Relaxed structures: I4/mmm Ba2ZrO4(001) on F-43m CdTe(100)

5 cells of Ba2ZrO4(001) on 4 of CdTe(100), with [120] along [01-1]; the film is strained by −1.3% and −1.3% in the plane and +1.1% along its normal. The learned potential PET-MAD placed the film on the substrate, for up to three pairs of terminations. DFT then relaxed up to 6 Å on each side of the interface, with the rest of the substrate held and the rest of the film rigid, and the same atoms of each slab alone.

The strained slab of I4/mmm Ba2ZrO4(001) alone (30 Ba, 60 O and 15 Zr atoms), relaxed in r2SCAN+rVV10:
105
Lattice="0 9.2304 0 -9.2304 0 0 0 0 32" pbc="T T F"
O -8.653 1.259 7.123
O -4.961 3.105 7.123
O -1.269 4.951 7.123
O -6.807 6.798 7.123
O -3.115 8.644 7.123
Ba -5.881 0.342 7.224
Ba -2.188 2.188 7.224
Ba -7.727 4.034 7.224
Ba -4.035 5.88 7.224
Ba -0.342 7.726 7.224
O -1.267 0.336 9.207
Zr -8.651 1.262 9.205
O -4.038 1.26 9.207
O -6.805 2.182 9.207
Zr -4.959 3.108 9.205
O -0.346 3.106 9.207
O -3.113 4.028 9.207
O -5.884 4.952 9.207
Zr -1.267 4.954 9.205
O -8.651 5.874 9.207
Zr -6.805 6.8 9.205
O -2.192 6.798 9.207
O -4.959 7.72 9.207
O -7.73 8.644 9.207
Zr -3.113 8.646 9.205
Ba -5.881 0.339 11.242
Ba -2.189 2.185 11.242
Ba -7.727 4.031 11.242
Ba -4.035 5.877 11.242
Ba -0.343 7.723 11.242
O -8.653 1.261 11.358
O -4.96 3.107 11.358
O -1.268 4.953 11.358
O -6.806 6.799 11.358
O -3.114 8.646 11.358
O -5.881 0.338 13.867
O -2.189 2.184 13.867
O -7.728 4.03 13.867
O -4.035 5.876 13.867
O -0.343 7.722 13.867
Ba -8.649 1.262 13.989
Ba -4.957 3.108 13.989
Ba -1.265 4.954 13.989
Ba -6.803 6.8 13.989
Ba -3.111 8.646 13.989
Zr -5.881 0.339 16
O -1.268 0.338 15.999
O -4.034 1.258 16.002
O -6.806 2.184 15.999
Zr -2.189 2.185 16
O -0.342 3.104 16.002
Zr -7.728 4.031 16
O -3.114 4.03 15.999
O -5.88 4.95 16.002
O -8.652 5.877 15.999
Zr -4.035 5.877 16
O -2.188 6.796 16.002
O -4.96 7.723 15.999
Zr -0.343 7.723 16
O -7.726 8.642 16.002
Ba -8.649 1.262 18.012
Ba -4.957 3.108 18.012
Ba -1.265 4.954 18.012
Ba -6.803 6.801 18.012
Ba -3.111 8.647 18.012
O -5.881 0.339 18.135
O -2.189 2.185 18.135
O -7.728 4.031 18.135
O -4.035 5.878 18.135
O -0.343 7.724 18.135
O -8.655 1.266 20.631
O -4.963 3.112 20.631
O -1.27 4.958 20.631
O -6.809 6.804 20.631
O -3.117 8.65 20.631
Ba -5.882 0.339 20.758
Ba -2.19 2.185 20.758
Ba -7.728 4.032 20.758
Ba -4.036 5.878 20.758
Ba -0.344 7.724 20.758
O -1.269 0.336 22.788
Zr -8.653 1.263 22.791
O -4.047 1.258 22.787
O -6.807 2.182 22.788
Zr -4.961 3.109 22.791
O -0.355 3.105 22.787
O -3.115 4.028 22.788
O -5.893 4.951 22.787
Zr -1.269 4.955 22.791
O -8.653 5.874 22.788
Zr -6.807 6.801 22.791
O -2.201 6.797 22.787
O -4.961 7.72 22.788
O -7.739 8.643 22.787
Zr -3.115 8.647 22.791
Ba -5.877 0.342 24.77
Ba -2.185 2.188 24.77
Ba -7.723 4.034 24.77
Ba -4.031 5.88 24.77
Ba -0.339 7.726 24.77
O -8.658 1.261 24.871
O -4.966 3.107 24.871
O -1.274 4.953 24.871
O -6.812 6.799 24.871
O -3.12 8.645 24.871

The interface (30 Ba, 28 Cd, 60 O, 28 Te and 15 Zr atoms), relaxed in r2SCAN+rVV10:
161
Lattice="0 9.2304 0 -9.2304 0 0 0 0 57.6" pbc="T T F"
Te -0.024 2.299 6.792
Te -4.64 6.915 6.792
Cd -9.229 0.595 8.863
Cd -9.217 4.02 8.853
Cd -4.614 5.21 8.863
Cd -4.602 8.635 8.853
Te -6.919 0.006 10.377
Te -2.306 0.007 10.388
Te -6.921 4.622 10.388
Te -2.304 4.622 10.377
Cd -6.899 2.311 12.032
Cd -2.329 2.32 12.034
Cd -6.945 6.935 12.034
Cd -2.283 6.926 12.032
Te -4.615 2.308 13.654
Te 0 2.308 13.654
Te -4.615 6.923 13.654
Te 0 6.923 13.654
Cd -4.615 0 15.286
Cd 0 0 15.286
Cd -4.615 4.615 15.286
Cd 0 4.615 15.286
Te -6.923 0 16.918
Te -2.308 0 16.918
Te -6.923 4.615 16.918
Te -2.308 4.615 16.918
Cd -6.923 2.308 18.549
Cd -2.308 2.308 18.549
Cd -6.923 6.923 18.549
Cd -2.308 6.923 18.549
Te -4.615 2.308 20.181
Te 0 2.308 20.181
Te -4.615 6.923 20.181
Te 0 6.923 20.181
Cd -4.615 0 21.813
Cd 0 0 21.813
Cd -4.615 4.615 21.813
Cd 0 4.615 21.813
Te -6.923 0 23.445
Te -2.308 0 23.445
Te -6.923 4.615 23.445
Te -2.308 4.615 23.445
Cd -6.939 2.326 25.046
Cd -2.282 2.287 25.048
Cd -6.929 6.899 25.109
Cd -2.299 6.949 25.1
Te -4.614 2.228 26.621
Te -9.225 2.332 26.674
Te -4.614 7.006 26.794
Te -0.001 7.053 26.806
Cd -4.06 4.571 28.013
Cd -0.661 4.674 28.095
Cd -5.526 0.085 28.315
Cd -8.33 0.158 28.315
Te -2.391 4.006 30.08
Te -6.891 0.958 30.727
O -6.867 1.506 32.831
Ba -4.038 0.428 33.006
Ba -0.482 2.32 32.981
O -3.241 3.126 33.005
Ba -5.913 4.16 32.984
O -8.675 5.095 32.973
Ba -2.289 6.025 33.011
O -5.005 6.803 32.984
Ba -7.826 7.695 33.019
O -1.454 8.711 32.968
O -8.717 0.432 34.916
O -5.974 8.752 34.925
O -7.814 3.181 35.011
O -1.351 4.119 35.019
Zr -8.73 5.032 35.031
Zr -5.038 6.902 35.036
Zr -1.336 8.743 35.032
Zr -6.89 1.351 35.101
O -2.258 1.359 35.079
O -5.059 2.269 35.05
Zr -3.205 3.201 35.052
O -4.115 5.05 35.1
O -6.884 5.969 35.088
O -0.423 6.889 35.065
O -3.198 7.835 35.103
Ba -4.087 0.421 37.068
O -6.916 1.312 37.149
Ba -0.456 2.287 37.068
Ba -5.959 4.159 37.065
Ba -2.265 5.973 37.062
Ba -7.819 7.784 37.07
O -3.194 3.185 37.213
O -8.733 5.019 37.198
O -5.074 6.937 37.205
O -1.298 8.764 37.195
O -4.119 0.435 39.703
O -0.427 2.281 39.703
O -5.965 4.127 39.703
O -2.273 5.973 39.703
O -7.811 7.819 39.703
Ba -6.887 1.359 39.824
Ba -3.195 3.205 39.824
Ba -8.733 5.051 39.824
Ba -5.041 6.897 39.824
Ba -1.349 8.743 39.824
O -8.736 0.435 41.835
Zr -4.119 0.436 41.836
O -2.271 1.355 41.838
O -5.044 2.281 41.835
Zr -0.427 2.282 41.836
O -7.81 3.201 41.838
Zr -5.965 4.128 41.836
O -1.352 4.127 41.835
O -4.117 5.047 41.838
O -6.89 5.973 41.835
Zr -2.273 5.974 41.836
O -0.425 6.893 41.838
Zr -7.811 7.82 41.836
O -3.198 7.819 41.835
O -5.963 8.739 41.838
Ba -6.887 1.359 43.847
Ba -3.195 3.205 43.847
Ba -8.733 5.051 43.847
Ba -5.041 6.897 43.847
Ba -1.349 8.743 43.847
O -4.119 0.436 43.971
O -0.427 2.282 43.971
O -5.965 4.128 43.971
O -2.273 5.974 43.971
O -7.811 7.821 43.971
O -6.893 1.363 46.467
O -3.2 3.209 46.467
O -8.739 5.055 46.467
O -5.046 6.901 46.467
O -1.354 8.747 46.467
Ba -4.12 0.436 46.594
Ba -0.428 2.282 46.594
Ba -5.966 4.128 46.594
Ba -2.274 5.974 46.594
Ba -7.812 7.821 46.594
O -8.737 0.433 48.623
Zr -6.891 1.36 48.627
O -2.284 1.355 48.622
O -5.045 2.279 48.623
O -7.823 3.202 48.622
Zr -3.199 3.206 48.627
O -1.352 4.125 48.623
O -4.131 5.048 48.622
Zr -8.737 5.052 48.627
O -6.891 5.971 48.623
Zr -5.045 6.898 48.627
O -0.438 6.894 48.622
O -3.199 7.817 48.623
O -5.977 8.74 48.622
Zr -1.353 8.744 48.627
Ba -4.114 0.439 50.606
Ba -0.422 2.285 50.606
Ba -5.961 4.131 50.606
Ba -2.268 5.977 50.606
Ba -7.807 7.823 50.606
O -6.896 1.358 50.707
O -3.203 3.204 50.707
O -8.742 5.05 50.707
O -5.049 6.896 50.707
O -1.357 8.742 50.707
